Relaxed surfaces of ScTaC2 (R-3m)

Miller indices refer to the conventional cell with roughly a = 3.2 Å, c = 15.7 Å. A slab's termination, or an adsorbate's site, needn't be the most stable one. Unless it was free, the lattice is the bulk crystal's, which may come from another functional.

A (10-14) slab with CH3 added as an adsorbate (C17H3Sc8Ta8), relaxed in r2SCAN with the first 16 atoms held:
36
Lattice="6.387 0 0 0 6.454 0 0 0 21.8067" pbc="T T F"
Sc 1.597 1.714 6.24
Sc 4.79 1.714 6.24
C 0 3.428 6.201
C 3.194 3.428 6.201
C 0 0.015 6.3
C 3.194 0.015 6.3
Ta 1.597 4.915 6.403
Ta 4.79 4.915 6.403
Ta 0 0.105 8.516
Ta 3.194 0.105 8.516
Sc 0 3.274 8.546
Sc 3.194 3.274 8.546
C 1.597 4.966 8.463
C 4.79 4.966 8.463
C 1.597 1.61 8.566
C 4.79 1.61 8.566
Ta 4.79 1.6 10.742
C 3.196 0.097 10.756
C 6.384 0.097 10.756
Ta 1.597 1.607 10.788
Sc 1.597 4.912 10.785
Sc 4.79 4.894 10.753
C 0.001 3.203 10.852
C 3.192 3.203 10.852
Ta 3.238 3.198 12.881
Ta 6.343 3.198 12.881
C 1.597 1.712 13.002
C 4.79 1.699 13.032
Sc 3.214 0.005 13.052
Sc 6.367 0.005 13.052
C 4.79 4.723 13.113
C 1.597 4.774 13.265
C 1.597 5.259 14.731
H 0.72 5.874 15.066
H 2.473 5.874 15.066
H 1.597 4.437 15.456
